Relaxed structures from a DFT study of Si on Hf's site next to interstitial H in HfO2 (P21/c)

They can include metastable forms, forms that only their symmetry keeps from distorting, and reference structures, such as a clean host or a free molecule. Many lattices were held, and may come from another functional. Learned potentials proposed many of the starting structures, and made any amorphous part.

A supercell with the defect (1 H, 31 Hf, 64 O and 1 Si atoms, charge +1), relaxed in r2SCAN:
97
Lattice="1.7293 0 -10.4475 9.3624 0 5.2101 -5.1136 -10.3633 0.0068" pbc="T T T"
O -1.406 -8.593 -9.552
Hf 0.401 -2.385 -9.312
O -0.79 -6.075 -8.598
O 3.986 -0.649 -8.646
Si -2.018 -9.628 -8.459
O 1.043 -3.923 -7.965
O 1.028 -9.035 -7.948
O 1.55 -6.53 -7.727
O 1.43 -1.483 -7.659
O 3.378 -4.296 -7.043
O -1.52 -9.257 -6.94
Hf 5.091 -5.381 -6.753
Hf -0.019 -5.381 -6.739
Hf 5.165 -0.218 -6.662
Hf 2.204 -7.975 -6.3
Hf 2.192 -2.82 -6.308
Hf 7.32 -2.804 -6.31
O 3.896 -6.867 -6.026
O 3.902 -1.667 -6.024
O -1.23 -6.804 -5.928
O 5.641 -8.983 -5.55
O 0.654 -9.103 -5.292
O 0.629 -3.918 -5.334
O 5.735 -3.896 -5.343
O 1.121 -6.445 -5.109
O 6.233 -6.404 -5.13
O 1.103 -1.249 -5.086
O 6.252 -1.249 -5.114
O 2.99 -8.662 -4.427
O -2.169 -8.632 -4.386
O 2.948 -3.455 -4.4
O 8.047 -3.472 -4.432
Hf 4.721 -7.601 -4.206
Hf -0.448 -7.534 -4.098
Hf -0.465 -2.368 -4.122
Hf 4.66 -2.373 -4.132
Hf -3.349 -10.149 -3.708
Hf 1.781 -10.13 -3.672
Hf 1.781 -4.981 -3.713
Hf 6.874 -4.959 -3.704
O -1.664 -6.071 -3.365
O 3.498 -6.071 -3.436
O 3.479 -0.87 -3.407
O 8.574 -0.885 -3.418
O 5.746 -9.177 -2.916
O 0.198 -9.031 -2.696
O 0.185 -3.867 -2.737
O 5.302 -3.855 -2.72
O 5.769 -6.569 -2.509
O 0.678 -6.516 -2.494
O 0.654 -1.341 -2.5
O 5.791 -1.333 -2.5
O -2.632 -9.497 -1.784
O 2.573 -9.447 -1.839
O 2.503 -4.328 -1.812
O 7.615 -4.293 -1.817
Hf 4.212 -5.404 -1.558
Hf 9.37 -0.283 -1.552
Hf -0.906 -5.418 -1.506
Hf 4.204 -0.211 -1.526
Hf 1.333 -7.999 -1.095
Hf 1.3 -2.85 -1.146
Hf 6.432 -2.801 -1.089
Hf 6.443 -7.883 -1.015
O -2.089 -6.91 -0.751
O 3.039 -6.891 -0.81
O 2.998 -1.705 -0.789
O 8.141 -1.695 -0.794
O 4.906 -9.083 -0.226
O -0.262 -9.097 -0.104
O -0.244 -3.936 -0.124
O 4.818 -3.883 -0.098
O 0.248 -6.444 0.117
O 5.356 -6.401 0.104
O 0.249 -1.318 0.093
O 5.322 -1.249 0.104
H 1.002 -1.081 0.684
O 2.067 -8.65 0.79
O 7.175 -3.466 0.793
O 2.031 -3.415 0.815
Hf 3.756 -2.393 1.044
Hf -1.294 -7.526 1.105
Hf 3.774 -7.545 1.064
Hf 0.874 -10.135 1.505
Hf 0.89 -4.966 1.52
Hf 6.003 -4.946 1.536
O 2.615 -6.045 1.798
O 7.684 -0.883 1.801
O 4.447 -9.045 2.395
O 4.437 -3.838 2.492
O 4.913 -6.526 2.709
O 4.786 -1.333 2.673
O 1.59 -9.506 3.395
O 6.746 -4.306 3.42
Hf 8.451 -0.176 3.67
Hf 5.536 -7.996 4.09
O 7.31 -1.703 4.43

A supercell with the defect (1 H, 31 Hf, 64 O and 1 Si atoms, charge +1), relaxed in HSE06:
97
Lattice="1.7293 0 -10.4475 9.3624 0 5.2101 -5.1136 -10.3633 0.0068" pbc="T T T"
O -1.394 -8.593 -9.569
Hf 0.391 -2.386 -9.307
O -0.798 -6.088 -8.581
O 3.958 -0.641 -8.626
Si -2.01 -9.606 -8.462
O 1.043 -9.039 -7.961
O 1.054 -3.932 -7.975
O 1.541 -6.53 -7.72
O 1.397 -1.496 -7.641
O 3.39 -4.279 -7.062
O -1.496 -9.212 -6.957
Hf 5.087 -5.382 -6.754
Hf -0.022 -5.381 -6.74
Hf 5.153 -0.216 -6.668
Hf 2.209 -7.977 -6.302
Hf 2.194 -2.823 -6.308
Hf 7.324 -2.805 -6.311
O 3.886 -6.851 -6.009
O 3.884 -1.646 -6.006
O -1.246 -6.776 -5.904
O 5.649 -8.976 -5.56
O 5.746 -3.893 -5.354
O 0.666 -9.103 -5.305
O 0.64 -3.918 -5.342
O 1.111 -6.449 -5.102
O 6.222 -6.402 -5.125
O 1.086 -1.252 -5.071
O 6.236 -1.249 -5.115
O 8.057 -3.489 -4.454
O 3.004 -8.681 -4.448
O -2.158 -8.648 -4.403
O 2.961 -3.474 -4.42
Hf 4.719 -7.601 -4.212
Hf -0.451 -7.533 -4.099
Hf -0.471 -2.368 -4.116
Hf 4.655 -2.372 -4.135
Hf -3.345 -10.148 -3.708
Hf 1.786 -10.13 -3.678
Hf 1.785 -4.981 -3.714
Hf 6.88 -4.959 -3.706
O 3.486 -6.088 -3.42
O 3.466 -0.889 -3.389
O 8.556 -0.905 -3.397
O -1.672 -6.09 -3.343
O 5.762 -9.168 -2.921
O 0.209 -9.034 -2.707
O 0.199 -3.868 -2.744
O 5.313 -3.86 -2.73
O 5.759 -6.566 -2.503
O 0.668 -6.517 -2.489
O 0.64 -1.34 -2.487
O 5.779 -1.334 -2.498
O 2.581 -9.433 -1.86
O -2.622 -9.481 -1.799
O 2.515 -4.312 -1.831
O 7.63 -4.272 -1.84
Hf 4.205 -5.409 -1.564
Hf -0.906 -5.419 -1.504
Hf 9.355 -0.29 -1.542
Hf 4.201 -0.213 -1.528
Hf 1.338 -8.002 -1.099
Hf 1.306 -2.849 -1.144
Hf 6.437 -2.804 -1.094
Hf 6.446 -7.877 -1.011
O 3.029 -6.877 -0.794
O 2.992 -1.691 -0.771
O 8.125 -1.68 -0.77
O -2.095 -6.892 -0.736
O 4.917 -9.083 -0.233
O -0.25 -9.096 -0.114
O -0.229 -3.938 -0.131
O 4.83 -3.881 -0.108
O 0.242 -6.446 0.124
O 5.346 -6.404 0.11
O 0.242 -1.33 0.107
O 5.318 -1.251 0.106
H 0.984 -1.087 0.702
O 2.081 -8.671 0.768
O 7.185 -3.487 0.773
O 2.049 -3.433 0.798
Hf 3.771 -2.41 1.032
Hf -1.294 -7.521 1.106
Hf 3.769 -7.546 1.064
Hf 0.878 -10.134 1.501
Hf 0.896 -4.965 1.518
Hf 6.014 -4.951 1.537
O 2.605 -6.065 1.816
O 7.67 -0.903 1.823
O 4.457 -9.046 2.387
O 4.454 -3.848 2.483
O 4.905 -6.526 2.716
O 4.764 -1.337 2.673
O 1.604 -9.488 3.373
O 6.763 -4.287 3.401
Hf 8.445 -0.175 3.672
Hf 5.541 -7.993 4.087
O 7.296 -1.683 4.452

A supercell with the defect (1 H, 31 Hf, 64 O and 1 Si atoms, charge +1), relaxed in PBEsol:
97
Lattice="1.7293 0 -10.4475 9.3624 0 5.2101 -5.1136 -10.3633 0.0068" pbc="T T T"
O -1.406 -8.586 -9.555
Hf 0.405 -2.378 -9.312
O 3.984 -0.663 -8.659
O -0.788 -6.069 -8.602
Si -2.03 -9.635 -8.462
O 1.044 -3.915 -7.96
O 1.026 -9.034 -7.945
O 1.55 -6.529 -7.729
O 1.437 -1.472 -7.663
O 3.379 -4.296 -7.045
O -1.524 -9.27 -6.932
Hf 5.093 -5.384 -6.754
Hf -0.017 -5.386 -6.739
Hf 5.169 -0.223 -6.661
Hf 2.2 -7.981 -6.3
Hf 2.189 -2.823 -6.309
Hf 7.319 -2.808 -6.31
O 3.894 -6.869 -6.029
O 3.904 -1.671 -6.026
O -1.231 -6.809 -5.933
O 5.641 -8.989 -5.538
O 0.653 -9.104 -5.291
O 0.629 -3.919 -5.332
O 5.737 -3.897 -5.342
O 1.118 -6.444 -5.111
O 6.232 -6.402 -5.134
O 1.102 -1.25 -5.088
O 6.254 -1.248 -5.115
O 2.988 -8.658 -4.427
O -2.171 -8.627 -4.385
O 2.95 -3.453 -4.402
O 8.05 -3.469 -4.433
Hf 4.72 -7.592 -4.206
Hf -0.447 -7.529 -4.098
Hf -0.463 -2.363 -4.121
Hf 4.662 -2.367 -4.133
Hf -3.352 -10.143 -3.709
Hf 1.779 -10.125 -3.672
Hf 1.777 -4.974 -3.714
Hf 6.872 -4.953 -3.705
O -1.665 -6.068 -3.368
O 3.495 -6.069 -3.437
O 3.478 -0.865 -3.411
O 8.572 -0.883 -3.416
O 5.731 -9.159 -2.902
O 0.197 -9.03 -2.695
O 0.183 -3.867 -2.736
O 5.303 -3.852 -2.719
O 5.769 -6.563 -2.513
O 0.677 -6.517 -2.496
O 0.654 -1.341 -2.502
O 5.79 -1.333 -2.503
O -2.633 -9.499 -1.785
O 2.571 -9.449 -1.836
O 2.504 -4.329 -1.815
O 7.616 -4.295 -1.817
Hf 4.213 -5.408 -1.559
Hf -0.905 -5.425 -1.505
Hf 9.368 -0.285 -1.549
Hf 4.205 -0.215 -1.528
Hf 1.329 -8.003 -1.095
Hf 1.297 -2.854 -1.147
Hf 6.429 -2.805 -1.09
Hf 6.437 -7.888 -1.017
O -2.091 -6.913 -0.753
O 3.038 -6.893 -0.811
O 2.999 -1.71 -0.795
O 8.139 -1.698 -0.793
O 4.903 -9.085 -0.216
O -0.261 -9.099 -0.102
O -0.245 -3.939 -0.121
O 4.819 -3.884 -0.096
O 0.247 -6.444 0.115
O 5.355 -6.4 0.1
O 0.257 -1.321 0.096
O 5.323 -1.248 0.101
H 1.029 -1.091 0.701
O 2.067 -8.647 0.792
O 7.175 -3.463 0.793
O 2.035 -3.418 0.81
Hf 3.76 -2.391 1.039
Hf -1.293 -7.523 1.106
Hf 3.776 -7.54 1.065
Hf 0.873 -10.131 1.506
Hf 0.887 -4.961 1.519
Hf 6.001 -4.941 1.535
O 2.614 -6.043 1.798
O 7.685 -0.88 1.801
O 4.445 -9.042 2.403
O 4.437 -3.836 2.494
O 4.913 -6.526 2.705
O 4.786 -1.334 2.669
O 1.592 -9.509 3.397
O 6.748 -4.308 3.419
Hf 8.455 -0.18 3.673
Hf 5.53 -8 4.09
O 7.311 -1.704 4.432

A supercell with the defect (1 H, 31 Hf, 64 O and 1 Si atoms, charge +1), relaxed in RPBE:
97
Lattice="1.7293 0 -10.4475 9.3624 0 5.2101 -5.1136 -10.3633 0.0068" pbc="T T T"
O -1.435 -8.577 -9.506
Hf 0.418 -2.374 -9.317
O 4.01 -0.658 -8.69
O -0.767 -6.037 -8.635
Si -2.052 -9.667 -8.446
O 1.001 -9.031 -7.931
O 1.03 -3.901 -7.95
O 1.564 -6.532 -7.736
O 1.49 -1.448 -7.69
O 3.354 -4.331 -7.008
O -1.581 -9.349 -6.892
Hf 5.096 -5.38 -6.753
Hf -0.015 -5.38 -6.739
Hf 5.18 -0.223 -6.657
Hf 2.199 -7.975 -6.295
Hf 2.191 -2.812 -6.312
Hf 7.321 -2.802 -6.306
O 3.918 -6.902 -6.063
O 3.935 -1.709 -6.058
O -1.199 -6.861 -5.976
O 5.635 -9.005 -5.519
O 0.636 -9.106 -5.276
O 0.615 -3.919 -5.325
O 5.725 -3.901 -5.331
O 1.133 -6.438 -5.116
O 6.248 -6.402 -5.138
O 1.125 -1.243 -5.107
O 6.276 -1.245 -5.115
O 2.965 -8.621 -4.386
O 2.923 -3.415 -4.365
O 8.031 -3.431 -4.392
O -2.2 -8.588 -4.344
Hf 4.723 -7.6 -4.2
Hf -0.446 -7.535 -4.097
Hf -0.458 -2.365 -4.13
Hf 4.663 -2.372 -4.131
Hf -3.354 -10.146 -3.707
Hf 1.779 -10.129 -3.663
Hf 1.778 -4.978 -3.712
Hf 6.871 -4.954 -3.702
O 3.521 -6.034 -3.47
O 8.609 -0.843 -3.455
O -1.641 -6.03 -3.404
O 3.506 -0.826 -3.447
O 5.702 -9.175 -2.897
O 0.182 -9.025 -2.682
O 0.164 -3.865 -2.729
O 5.289 -3.846 -2.708
O 5.784 -6.568 -2.518
O 0.693 -6.519 -2.5
O 0.673 -1.344 -2.518
O 5.807 -1.333 -2.506
O 2.553 -9.48 -1.799
O 2.48 -4.362 -1.779
O 7.587 -4.334 -1.775
O -2.657 -9.532 -1.75
Hf 4.218 -5.399 -1.556
Hf 9.388 -0.272 -1.564
Hf -0.906 -5.421 -1.506
Hf 4.206 -0.209 -1.527
Hf 1.328 -7.997 -1.088
Hf 1.294 -2.852 -1.149
Hf 6.428 -2.798 -1.083
Hf 6.435 -7.886 -1.016
O -2.075 -6.948 -0.779
O 3.063 -6.925 -0.844
O 3.019 -1.739 -0.828
O 8.17 -1.728 -0.836
O 4.888 -9.084 -0.208
O -0.278 -9.103 -0.09
O -0.261 -3.938 -0.114
O 4.803 -3.887 -0.086
O 0.256 -6.442 0.11
O 5.371 -6.392 0.094
O 0.271 -1.296 0.079
O 5.333 -1.244 0.099
H 1.041 -1.063 0.662
O 2.041 -8.608 0.834
O 2.006 -3.386 0.843
O 7.153 -3.425 0.831
Hf 3.744 -2.381 1.049
Hf -1.3 -7.533 1.107
Hf 3.778 -7.542 1.064
Hf 0.87 -10.136 1.511
Hf 0.884 -4.966 1.522
Hf 5.993 -4.94 1.537
O 2.64 -6.003 1.761
O 7.71 -0.842 1.761
O 4.429 -9.041 2.412
O 4.418 -3.825 2.503
O 4.928 -6.531 2.699
O 4.81 -1.332 2.667
O 1.561 -9.549 3.438
O 6.718 -4.346 3.458
Hf 8.458 -0.175 3.667
Hf 5.526 -8.003 4.098
O 7.34 -1.74 4.392
